Relaxed structures from a DFT study of one Ru atom on free-standing pristine monolayer 1H-WS2

They can include metastable forms and reference structures, such as a clean host or a free molecule. Learned potentials proposed many of the starting structures, and made any amorphous part.

A slab (RuS54W27), relaxed in r2SCAN+rVV10:
82
Lattice="14.2655 8.2362 0 -14.2655 8.2362 0 0 0 17" pbc="T T F"
S 1.583 0.915 6.337
S -3.169 3.65 6.332
S -0.004 3.65 6.332
S 3.17 3.657 6.321
S 6.346 3.664 6.32
S -7.928 6.406 6.314
S -4.755 6.404 6.314
S -1.586 6.398 6.32
S 1.583 6.405 6.314
S 4.756 6.406 6.314
S 7.934 6.409 6.332
S -9.514 9.154 6.321
S -6.341 9.153 6.314
S -3.168 9.152 6.321
S -0.005 9.152 6.321
S 3.168 9.153 6.314
S 6.342 9.154 6.321
S 9.511 9.15 6.337
S -4.749 11.904 6.332
S -1.587 11.898 6.336
S 1.576 11.904 6.331
S 4.747 11.901 6.32
S 7.923 11.893 6.321
S 3.159 14.645 6.331
S 11.123 6.423 6.391
S 12.679 9.118 6.391
S -0.031 14.659 6.39
W 0.021 1.831 7.912
W 3.173 1.833 7.894
W -7.928 4.577 7.881
W -4.76 4.579 7.883
W -1.586 4.575 7.893
W 1.588 4.58 7.883
W 4.756 4.577 7.881
W 7.925 4.576 7.893
W -12.67 7.339 7.912
W -9.506 7.323 7.882
W -6.341 7.321 7.876
W -3.172 7.319 7.881
W -0.001 7.319 7.881
W 3.169 7.321 7.876
W 6.334 7.323 7.883
W 9.498 7.339 7.912
W -7.924 10.068 7.881
W -4.758 10.061 7.883
W -1.586 10.061 7.894
W 1.585 10.061 7.882
W 4.752 10.068 7.881
W 7.92 10.069 7.894
W 11.073 10.067 7.913
W -3.161 12.792 7.912
W -0.011 12.793 7.912
W 3.168 12.812 7.892
W 12.679 7.321 7.975
S -6.347 3.668 9.449
S 3.175 3.668 9.449
S 6.336 3.659 9.448
S -7.922 6.407 9.443
S -4.76 6.41 9.443
S -1.586 6.409 9.447
S 1.587 6.41 9.443
S 4.749 6.407 9.443
S -6.343 9.147 9.443
S -3.175 9.143 9.448
S 0.003 9.143 9.448
S 3.17 9.147 9.443
S -9.502 9.152 9.448
S 6.329 9.152 9.449
S 4.756 11.895 9.447
S 1.6 0.924 9.477
S -3.184 3.679 9.457
S 0.011 3.679 9.457
S -11.074 6.407 9.457
S 7.902 6.407 9.457
S 9.493 9.16 9.478
S -4.766 11.876 9.457
S -1.586 11.878 9.477
S 1.594 11.877 9.456
S -1.586 1.034 9.552
S 10.991 6.346 9.551
S 0.103 14.581 9.551
Ru 12.681 7.32 10.686

A slab (RuS54W27), relaxed in r2SCAN+rVV10:
82
Lattice="14.2655 8.2362 0 -14.2655 8.2362 0 0 0 17" pbc="T T F"
S -3.151 3.649 6.337
S 3.188 3.649 6.337
S -6.32 3.652 6.322
S -11.084 6.402 6.332
S -7.914 6.399 6.321
S -4.738 6.391 6.322
S -1.564 6.385 6.332
S 1.601 6.385 6.332
S 4.775 6.391 6.322
S 7.95 6.398 6.321
S -9.502 9.143 6.333
S -6.324 9.14 6.315
S -3.151 9.139 6.315
S 0.018 9.132 6.321
S 3.187 9.139 6.315
S 6.36 9.14 6.315
S 9.538 9.143 6.332
S -7.909 11.888 6.322
S -4.736 11.887 6.315
S -1.563 11.886 6.322
S 1.6 11.886 6.322
S 4.773 11.887 6.315
S -3.144 14.638 6.332
S 0.018 14.632 6.337
S -1.538 0.921 6.39
S 1.575 0.92 6.391
S 0.018 3.616 6.39
W -3.164 1.838 7.912
W -7.909 4.565 7.882
W -4.741 4.567 7.894
W -1.589 4.565 7.912
W 1.625 4.565 7.912
W 4.778 4.567 7.895
W -9.493 7.31 7.894
W -6.324 7.311 7.882
W -3.156 7.314 7.883
W 0.018 7.309 7.893
W 3.192 7.314 7.883
W 6.36 7.311 7.881
W 9.529 7.31 7.893
W -11.065 10.074 7.912
W -7.902 10.057 7.884
W -4.737 10.055 7.877
W -1.567 10.053 7.882
W 1.603 10.053 7.882
W 4.773 10.055 7.877
W 7.938 10.057 7.883
W -6.32 12.802 7.882
W -3.153 12.795 7.883
W 0.018 12.796 7.895
W 3.19 12.795 7.884
W -1.557 15.527 7.912
W 1.593 15.527 7.913
W 0.019 1.819 7.975
S -7.904 6.393 9.448
S -4.742 6.402 9.449
S 4.779 6.402 9.449
S 7.941 6.393 9.448
S -6.317 9.141 9.444
S -3.155 9.144 9.444
S 0.018 9.143 9.448
S 3.191 9.143 9.444
S 6.354 9.141 9.444
S -7.897 11.887 9.449
S -4.738 11.881 9.444
S -1.571 11.877 9.449
S 1.607 11.877 9.449
S 4.775 11.881 9.444
S 7.934 11.886 9.449
S -3.167 3.658 9.478
S 3.204 3.659 9.478
S -1.579 6.413 9.457
S 1.616 6.413 9.457
S -9.47 9.141 9.458
S 9.506 9.141 9.457
S -3.162 14.611 9.457
S 0.018 14.613 9.478
S 3.198 14.611 9.458
S 0.018 3.77 9.552
S -12.559 9.081 9.55
S 12.595 9.08 9.551
Ru 0.017 1.819 10.685

A slab (RuS54W27, net moment 2 μB), relaxed in r2SCAN+rVV10:
82
Lattice="14.2655 8.2362 0 -14.2655 8.2362 0 0 0 17" pbc="T T F"
S 10.893 6.29 6.628
S 6.299 3.637 6.837
S -7.948 6.417 6.836
S -4.767 6.43 6.79
S -1.583 6.404 6.818
S 1.583 6.381 6.836
S 4.736 6.367 6.816
S 7.871 6.393 6.797
S -0.002 9.142 6.798
S 3.185 9.13 6.79
S 6.34 9.138 6.793
S -6.384 9.155 6.816
S -3.182 9.158 6.793
S 9.526 9.185 6.824
S -4.794 11.858 6.797
S -1.548 11.895 6.824
S 4.754 11.9 6.818
S 7.916 11.9 6.799
S 0.006 3.637 6.932
S 3.138 3.603 6.91
S -3.163 3.686 6.855
S -11.113 6.424 6.931
S -9.576 9.153 6.91
S 1.61 11.891 6.854
S -1.566 1.01 6.965
S 0.091 14.612 6.964
S 1.5 0.867 7.13
W 12.474 7.202 8.158
W 9.472 7.314 8.338
W -3.196 12.783 8.337
W -4.782 4.616 8.363
W -1.586 4.628 8.434
W 4.742 4.567 8.419
W 7.903 4.563 8.368
W -6.342 7.33 8.374
W -3.179 7.34 8.361
W -0.003 7.332 8.379
W 3.177 7.316 8.374
W 6.317 7.311 8.366
W 1.606 10.024 8.363
W -7.94 10.06 8.419
W -4.775 10.052 8.366
W -1.593 10.059 8.364
W 4.766 10.05 8.361
W 7.914 10.064 8.364
W 3.215 12.786 8.433
W 6.348 12.804 8.379
W 3.164 1.828 8.539
W -3.21 1.908 8.466
W 1.589 4.602 8.456
W -9.486 7.312 8.455
W 0.047 12.74 8.465
W -0.052 1.985 8.683
W 1.693 15.435 8.682
S -4.76 6.437 9.931
S 7.907 6.401 9.919
S 11.054 6.383 9.877
S 3.193 9.132 9.931
S 6.339 9.139 9.928
S 9.466 9.136 9.94
S -3.181 9.157 9.928
S -0.005 9.154 9.932
S -4.769 11.884 9.919
S -1.621 11.867 9.94
S 7.924 11.892 9.932
S 3.186 3.702 10.037
S 6.348 3.665 9.967
S -3.247 3.791 9.97
S -7.869 6.384 9.964
S 4.754 6.415 9.952
S -1.604 6.474 9.956
S 1.593 6.466 9.964
Ru 13.548 7.822 9.957
S -9.467 9.145 10.037
S -6.333 9.146 9.952
S 1.659 11.765 9.969
S 4.804 11.847 9.956
S 0.015 3.87 10.096
S -10.906 6.315 10.095
S 1.616 0.932 10.178
S -1.728 1.529 10.372
S 0.46 14.212 10.371

A slab (RuS54W27, net moment 2 μB), relaxed in r2SCAN+rVV10:
82
Lattice="14.2655 8.2362 0 -14.2655 8.2362 0 0 0 17" pbc="T T F"
S -5.028 11.734 6.838
S -1.489 1.173 6.901
S -6.285 3.648 6.934
S 6.219 3.632 6.924
S -3.142 3.726 6.945
S 3.137 3.711 6.929
S 0.029 3.9 6.879
S -10.993 6.391 6.906
S -7.898 6.375 6.928
S -4.743 6.424 6.928
S 4.735 6.426 6.926
S 7.845 6.368 6.943
S -1.59 6.513 6.93
S 1.592 6.52 6.928
S -9.537 9.145 6.93
S -6.419 9.084 6.926
S 9.566 9.122 6.949
S -3.194 9.194 6.937
S -0.009 9.236 6.939
S 3.22 9.17 6.93
S 6.384 9.15 6.937
S 1.748 11.846 6.863
S 4.837 11.883 6.928
S -3.423 14.437 6.878
S 0.18 14.596 6.902
S 1.595 0.999 6.973
S -1.626 12.022 7.01
W -3.13 1.885 8.499
W 3.177 1.879 8.499
W 0.026 2.188 8.499
W 7.781 4.497 8.5
W -7.868 4.556 8.5
W -4.729 4.608 8.5
W 4.697 4.601 8.5
W -1.558 4.704 8.5
W 1.59 4.708 8.5
W -12.512 7.285 8.499
W -9.469 7.309 8.499
W -6.347 7.287 8.5
W 6.311 7.317 8.5
W 9.431 7.286 8.5
W -3.185 7.375 8.5
W 0.001 7.416 8.5
W 3.188 7.369 8.5
Ru 13.496 7.973 8.499
W -7.984 10.041 8.5
W -4.868 10 8.5
W -1.612 10.125 8.5
W 1.641 10.081 8.5
W 4.808 10.07 8.5
W 7.981 10.055 8.5
W -3.64 12.581 8.5
W 0.304 12.697 8.5
W 3.267 12.798 8.5
W -1.748 14.171 8.5
S 1.595 0.999 10.025
S -1.626 12.022 9.991
S -1.488 1.173 10.097
S -6.285 3.648 10.065
S 6.219 3.632 10.076
S -3.142 3.726 10.054
S 3.137 3.711 10.07
S 0.029 3.9 10.119
S -10.993 6.391 10.093
S -7.899 6.375 10.071
S -4.743 6.424 10.071
S 4.735 6.426 10.074
S 7.845 6.368 10.057
S -1.59 6.512 10.069
S 1.592 6.52 10.072
S -9.538 9.145 10.069
S -6.419 9.084 10.073
S 9.566 9.122 10.051
S -3.195 9.193 10.063
S -0.009 9.235 10.062
S 3.22 9.17 10.07
S 6.384 9.15 10.063
S 1.748 11.847 10.137
S 4.837 11.884 10.071
S -3.423 14.436 10.122
S 0.18 14.596 10.097
S -5.029 11.734 10.162

A slab (RuS54W27, net moment 2 μB), relaxed in r2SCAN+rVV10:
82
Lattice="14.2655 8.2362 0 -14.2655 8.2362 0 0 0 17" pbc="T T F"
S 3.174 3.979 6.838
S 1.638 1.238 6.878
S -3.148 3.622 6.937
S -0.008 3.748 6.943
S 6.291 3.66 6.937
S -7.802 6.289 6.863
S -4.747 6.352 6.93
S -1.613 6.412 6.926
S 7.916 6.386 6.928
S 1.549 6.524 6.924
S 4.774 6.507 6.926
S -6.419 9.116 6.938
S -3.266 9.086 6.928
S 6.38 9.143 6.929
S 9.549 9.108 6.934
S 12.734 9.116 6.949
S -0.061 9.154 6.93
S 3.162 9.177 6.93
S -1.779 11.749 6.88
S -4.85 11.846 6.93
S 4.817 11.816 6.907
S 7.976 11.832 6.929
S -0.177 14.426 6.902
S 3.297 14.509 6.903
S -3.213 14.583 6.945
S -9.64 9.123 7.01
S 1.517 11.846 6.974
W -0.009 1.916 8.5
W 3.135 2.353 8.5
W -4.732 4.527 8.5
W -1.597 4.602 8.5
W 7.871 4.56 8.5
W 1.581 4.739 8.5
W 4.757 4.706 8.5
W -9.26 7.114 8.5
W -6.326 7.264 8.5
W -3.203 7.28 8.5
W 6.366 7.344 8.5
W 9.495 7.281 8.5
W -0.052 7.358 8.5
W 3.163 7.384 8.5
W -11.561 8.156 8.5
W -4.838 10.017 8.5
W -1.698 9.995 8.5
W 1.545 10.035 8.5
W 4.786 10.036 8.5
W 7.971 10.025 8.5
W 11.134 10.022 8.5
W -7.99 10.06 8.5
W -0.297 12.608 8.5
W -3.268 12.722 8.5
W 3.283 12.684 8.5
W 6.399 12.734 8.5
Ru 1.425 14.528 8.5
W -1.612 15.492 8.5
S -9.639 9.123 9.991
S 1.517 11.845 10.026
S 1.638 1.238 10.123
S -3.148 3.622 10.063
S -0.008 3.748 10.056
S 6.291 3.66 10.063
S -7.802 6.289 10.137
S -4.747 6.352 10.07
S -1.613 6.412 10.074
S 7.916 6.385 10.072
S 1.549 6.524 10.076
S 4.774 6.507 10.073
S -6.419 9.116 10.062
S -3.266 9.086 10.072
S 6.38 9.143 10.071
S 9.549 9.108 10.066
S 12.734 9.116 10.051
S -0.061 9.154 10.07
S 3.162 9.177 10.07
S -1.779 11.749 10.12
S -4.85 11.846 10.07
S 4.817 11.815 10.093
S 7.976 11.832 10.071
S -0.177 14.426 10.099
S 3.297 14.509 10.098
S -3.213 14.583 10.055
S 3.174 3.979 10.162

A slab (RuS54W27), relaxed in r2SCAN+rVV10:
82
Lattice="14.2655 8.2362 0 -14.2655 8.2362 0 0 0 17" pbc="T T F"
S 0.001 13.936 5.92
Ru -0.001 15.275 7.523
S -0.001 3.639 7.887
S -6.345 3.669 7.895
S -3.173 3.654 7.884
S 3.171 3.655 7.884
S 6.343 3.669 7.895
S -11.085 6.421 7.926
S -7.926 6.419 7.905
S -4.755 6.418 7.885
S -1.586 6.412 7.87
S 1.584 6.412 7.871
S 4.753 6.418 7.885
S 7.923 6.419 7.905
S 11.082 6.421 7.926
S -12.696 9.095 7.883
S 12.694 9.095 7.883
S -9.503 9.152 7.908
S -6.341 9.163 7.894
S -3.169 9.177 7.875
S -0.001 9.177 7.862
S 3.167 9.177 7.875
S 6.339 9.163 7.894
S 9.501 9.152 7.908
S -4.756 11.916 7.897
S 4.754 11.916 7.897
S -1.581 11.96 7.877
S 1.579 11.96 7.877
W -4.752 4.585 9.449
W -1.587 4.578 9.437
W 1.584 4.578 9.437
W 4.75 4.585 9.449
W -3.163 7.339 9.437
W -0.001 7.337 9.427
W 3.16 7.339 9.437
W -4.752 10.08 9.45
W -1.576 10.1 9.429
W 1.574 10.1 9.429
W 4.75 10.08 9.45
W -0.001 12.934 9.401
W -3.173 1.832 9.461
W -0.001 1.799 9.459
W 3.171 1.832 9.462
W -7.922 4.587 9.464
W 7.92 4.587 9.464
W -12.627 7.328 9.534
W -9.497 7.329 9.486
W -6.332 7.333 9.458
W 6.33 7.333 9.458
W 9.495 7.329 9.486
W 12.625 7.327 9.534
W -7.922 10.078 9.463
W 7.92 10.078 9.463
W -3.169 12.831 9.463
W 3.167 12.831 9.463
S -6.334 3.675 11.023
S -3.168 3.673 11.01
S -0.001 3.659 10.994
S 3.165 3.673 11.01
S 6.332 3.675 11.023
S -7.902 6.413 11.034
S -4.737 6.42 11.01
S -1.578 6.418 10.994
S 1.575 6.418 10.994
S 4.735 6.42 11.01
S 7.9 6.413 11.034
S -9.507 9.172 11.034
S -6.33 9.164 11.021
S -3.151 9.174 11
S -0.001 9.175 10.988
S 3.149 9.174 11
S 6.328 9.164 11.021
S 9.505 9.172 11.034
S -4.754 11.9 11.021
S -1.538 11.943 10.982
S 1.536 11.943 10.982
S 4.751 11.9 11.021
S -0.001 14.674 11.038
S -1.597 0.938 11.053
S 1.595 0.938 11.053
S -11.054 6.385 11.079
S 11.051 6.385 11.08

A slab (RuS54W27), relaxed in r2SCAN+rVV10:
82
Lattice="14.2655 8.2362 0 -14.2655 8.2362 0 0 0 17" pbc="T T F"
S -1.607 0.926 6.114
S 1.605 0.925 6.115
S -0.001 3.696 6.125
S -11.066 6.388 6.129
S 11.064 6.388 6.126
S 0 14.619 6.116
S -6.338 3.659 6.173
S -3.178 3.662 6.162
S 3.176 3.662 6.162
S 6.337 3.658 6.172
S -7.917 6.403 6.168
S -4.755 6.407 6.174
S -1.588 6.415 6.167
S 1.586 6.415 6.166
S 4.753 6.407 6.173
S 7.915 6.403 6.167
S -6.341 9.149 6.174
S 6.339 9.15 6.174
S -9.506 9.155 6.163
S -3.172 9.152 6.173
S -0.001 9.155 6.172
S 3.171 9.152 6.174
S 9.504 9.156 6.163
S -4.763 11.89 6.167
S -1.584 11.89 6.163
S 1.583 11.89 6.163
S 4.761 11.89 6.168
W -0.001 1.845 7.648
W -3.168 1.829 7.723
W 3.166 1.829 7.723
W -7.924 4.574 7.734
W -4.753 4.575 7.735
W -1.582 4.575 7.717
W 1.581 4.576 7.717
W 4.752 4.575 7.734
W 7.922 4.574 7.733
W -12.669 7.314 7.653
W -9.513 7.318 7.72
W -6.34 7.32 7.737
W -3.171 7.322 7.737
W -0.001 7.323 7.732
W 3.169 7.322 7.736
W 6.339 7.32 7.737
W 9.512 7.318 7.718
W 12.667 7.313 7.65
W -7.928 10.064 7.735
W -4.757 10.066 7.737
W -1.587 10.069 7.734
W 1.585 10.069 7.735
W 4.755 10.066 7.737
W 7.926 10.064 7.735
W -3.173 12.815 7.718
W -0.001 12.815 7.723
W 3.171 12.814 7.72
S -1.508 0.871 9.254
S 1.509 0.873 9.255
S -0.001 3.636 9.264
S -6.338 3.659 9.299
S -3.159 3.652 9.289
S 3.158 3.653 9.288
S 6.337 3.659 9.298
S -11.117 6.418 9.267
S -7.933 6.407 9.294
S -4.754 6.404 9.301
S -1.583 6.398 9.293
S 1.581 6.398 9.293
S 4.753 6.404 9.3
S 7.932 6.407 9.293
S 11.116 6.418 9.266
S -9.524 9.146 9.289
S 9.522 9.145 9.289
S -6.343 9.151 9.301
S -3.17 9.153 9.3
S -0.001 9.154 9.298
S 3.168 9.153 9.3
S 6.342 9.15 9.301
S -4.751 11.903 9.293
S -1.585 11.91 9.288
S 1.582 11.909 9.289
S 4.75 11.902 9.294
S -0.002 14.727 9.257
Ru -0.022 0.027 10.886

A slab (RuS54W27, net moment 2 μB), relaxed in r2SCAN+rVV10:
82
Lattice="14.2655 8.2362 0 -14.2655 8.2362 0 0 0 17" pbc="T T F"
S 1.477 1.515 6.522
S 3.635 14.25 6.522
S -9.57 9.117 6.78
S 6.322 3.691 6.93
S 3.167 3.9 6.871
S -7.72 6.285 6.871
S -6.325 9.122 6.93
S -3.167 3.628 7.05
S -0.075 3.772 7.014
S -4.699 6.362 7.012
S -1.593 6.423 7.047
S 7.901 6.409 7.023
S 1.551 6.484 7.021
S 4.745 6.478 7.012
S -3.181 9.13 7.023
S 6.35 9.138 7.047
S 3.143 9.171 7.049
S 4.814 11.777 7.014
S 7.975 11.83 7.021
S -4.773 11.888 7.005
S 9.51 9.124 7.055
S 12.648 9.08 7.064
S -0.025 9.166 7.055
S -1.623 11.881 7.084
S 1.506 11.906 7.065
S -3.203 14.618 7.084
S -0.026 14.628 7.182
W -11.812 7.823 7.26
W 3.114 2.032 8.31
W -9.364 7.172 8.311
W -7.972 10.04 8.422
W -0.007 1.868 8.497
W 1.58 4.637 8.542
W 4.739 4.61 8.52
W 7.883 4.552 8.548
W -6.32 7.291 8.52
W -4.797 10.043 8.548
W 3.199 12.788 8.497
W 6.39 12.779 8.542
W -4.748 4.548 8.599
W -1.613 4.597 8.613
W -3.179 7.311 8.601
W -0.02 7.342 8.618
W 3.149 7.343 8.599
W 6.326 7.319 8.601
W 9.462 7.297 8.617
W -1.631 10.038 8.617
W 4.759 10.034 8.613
W 7.933 10.04 8.618
W 11.09 10.039 8.621
W 1.558 10.077 8.621
W -3.235 12.775 8.626
W -0.088 12.791 8.704
W -1.648 15.493 8.704
Ru 1.241 15.359 8.985
S -9.609 9.095 9.85
S 1.627 0.981 9.961
S -11.018 6.41 9.962
S -6.439 9.141 10.05
S -7.984 11.817 10.05
S 0.011 3.656 10.108
S 3.163 3.664 10.074
S -7.926 6.399 10.075
S -4.78 6.399 10.141
S 4.735 6.389 10.141
S -4.845 11.846 10.139
S 4.756 11.91 10.108
S -1.548 0.936 10.161
S -3.176 3.643 10.18
S -1.602 6.414 10.185
S 1.573 6.411 10.162
S 7.873 6.351 10.157
S 10.976 6.36 10.206
S -3.245 9.134 10.157
S 6.338 9.134 10.185
S 9.504 9.125 10.189
S -0.027 9.16 10.189
S 3.151 9.156 10.18
S -1.685 11.817 10.207
S 1.621 11.92 10.161
S 7.923 11.885 10.162
S -0.343 14.445 10.478

A slab (RuS54W27, net moment 2 μB), relaxed in r2SCAN+rVV10:
82
Lattice="14.2655 8.2362 0 -14.2655 8.2362 0 0 0 17" pbc="T T F"
S -0.01 3.878 6.627
S -3.2 3.613 6.823
S 3.181 3.613 6.823
S -7.938 6.388 6.818
S -4.754 6.396 6.792
S -1.61 6.442 6.796
S 1.59 6.442 6.796
S 4.734 6.396 6.792
S 7.919 6.388 6.818
S -6.324 9.133 6.79
S 6.304 9.133 6.79
S -3.155 9.171 6.816
S -0.01 9.182 6.837
S 3.136 9.171 6.816
S -7.928 11.886 6.798
S -4.744 11.894 6.835
S 4.724 11.894 6.835
S 7.908 11.886 6.798
S -9.502 9.115 6.854
S 9.482 9.115 6.854
S -1.561 11.937 6.911
S 1.541 11.937 6.911
S -3.155 14.632 6.932
S 3.135 14.632 6.933
S -12.618 9.07 6.964
S 12.599 9.07 6.964
S -0.01 14.723 7.132
W -0.01 2.053 8.156
W -1.608 4.595 8.337
W 1.588 4.595 8.337
W -4.768 4.569 8.363
W 4.748 4.569 8.363
W -9.475 7.279 8.434
W -6.33 7.302 8.36
W -3.183 7.329 8.365
W -0.01 7.33 8.367
W 3.163 7.329 8.365
W 6.31 7.302 8.36
W 9.455 7.279 8.434
W -4.757 10.046 8.374
W 4.737 10.046 8.374
W -7.887 10.052 8.362
W -1.593 10.065 8.419
W 1.574 10.065 8.419
W 7.867 10.052 8.362
W -6.361 12.792 8.378
W 6.341 12.792 8.378
W -11.019 10.045 8.465
W 10.999 10.045 8.465
W -3.201 12.779 8.456
W -0.01 12.802 8.541
W 3.181 12.779 8.456
W -12.531 7.272 8.684
W 12.511 7.272 8.684
S -3.189 3.69 9.939
S -0.01 3.689 9.877
S 3.169 3.69 9.94
S -4.755 6.396 9.927
S -1.6 6.407 9.918
S 1.58 6.407 9.919
S 4.735 6.396 9.927
S -6.321 9.123 9.93
S 6.302 9.123 9.93
S -7.939 11.883 9.931
S 7.92 11.883 9.931
Ru -0.01 0.817 9.958
S -7.867 6.371 9.956
S 7.847 6.371 9.956
S -9.369 9.136 9.969
S -3.188 9.131 9.952
S -0.01 9.125 9.967
S 3.169 9.131 9.952
S 9.349 9.136 9.969
S -4.813 11.842 9.964
S -1.623 11.845 10.038
S 1.603 11.845 10.038
S 4.794 11.842 9.964
S -3.354 14.507 10.096
S 3.334 14.507 10.096
S -0.01 14.591 10.181
S -12.087 8.953 10.373
S 12.068 8.953 10.372

A slab (RuS54W27), relaxed in r2SCAN+rVV10:
82
Lattice="14.2655 8.2362 0 -14.2655 8.2362 0 0 0 17" pbc="T T F"
S 12.073 9.497 5.919
Ru 13.226 8.825 7.525
S 1.528 0.92 7.883
S -3.119 3.614 7.878
S 0.019 3.653 7.927
S 3.174 3.657 7.909
S -7.92 6.392 7.872
S -4.735 6.381 7.876
S -1.569 6.386 7.898
S 1.596 6.39 7.906
S 4.765 6.39 7.895
S 7.942 6.386 7.898
S -9.515 9.145 7.885
S -6.331 9.134 7.886
S -3.161 9.135 7.895
S 0.005 9.134 7.896
S 3.18 9.136 7.886
S 6.363 9.13 7.876
S 9.567 9.114 7.878
S -7.917 11.885 7.896
S -4.745 11.879 7.906
S -1.589 11.879 7.909
S 1.578 11.887 7.885
S 4.76 11.883 7.872
S 7.946 11.874 7.864
S -3.163 14.614 7.927
S 3.15 14.643 7.888
S -0.043 14.672 7.884
W -4.732 4.54 9.43
W -9.508 7.31 9.438
W -6.33 7.294 9.438
W -7.919 10.048 9.45
W 7.959 10.047 9.43
W 11.2 9.995 9.403
W 4.774 10.055 9.438
W 3.172 12.8 9.438
W 6.353 12.793 9.428
W 0.032 1.863 9.534
W -1.571 4.553 9.464
W 1.599 4.573 9.486
W 4.767 4.563 9.464
W -3.161 7.3 9.451
W 0.011 7.309 9.465
W 3.184 7.312 9.459
W 6.354 7.308 9.451
W 9.527 7.303 9.464
W -4.75 10.042 9.459
W -1.578 10.047 9.464
W -11.093 10.056 9.462
W 1.595 10.055 9.45
W -6.333 12.792 9.465
W -3.171 12.785 9.487
W 0 12.799 9.463
W -1.607 15.496 9.535
W 1.557 15.563 9.46
S -3.155 3.585 10.983
S 3.19 3.643 11.034
S -7.92 6.382 10.996
S -4.746 6.366 11.001
S -1.584 6.391 11.022
S 1.602 6.412 11.035
S 4.771 6.399 11.021
S 7.929 6.396 11.022
S -9.502 9.132 11.011
S -6.338 9.117 11.011
S -3.166 9.124 11.022
S 0.015 9.14 11.024
S 3.191 9.15 11.011
S 6.37 9.147 11.001
S 12.708 9.125 11.038
S 9.574 9.159 10.983
S -7.917 11.873 11.023
S -4.762 11.862 11.035
S -1.569 11.872 11.035
S 1.597 11.883 11.011
S 4.769 11.888 10.996
S 7.945 11.874 10.989
S 3.168 14.632 10.995
S 0.003 3.697 11.08
S -12.655 9.139 11.054
S -3.21 14.605 11.081
S 0.014 14.61 11.054
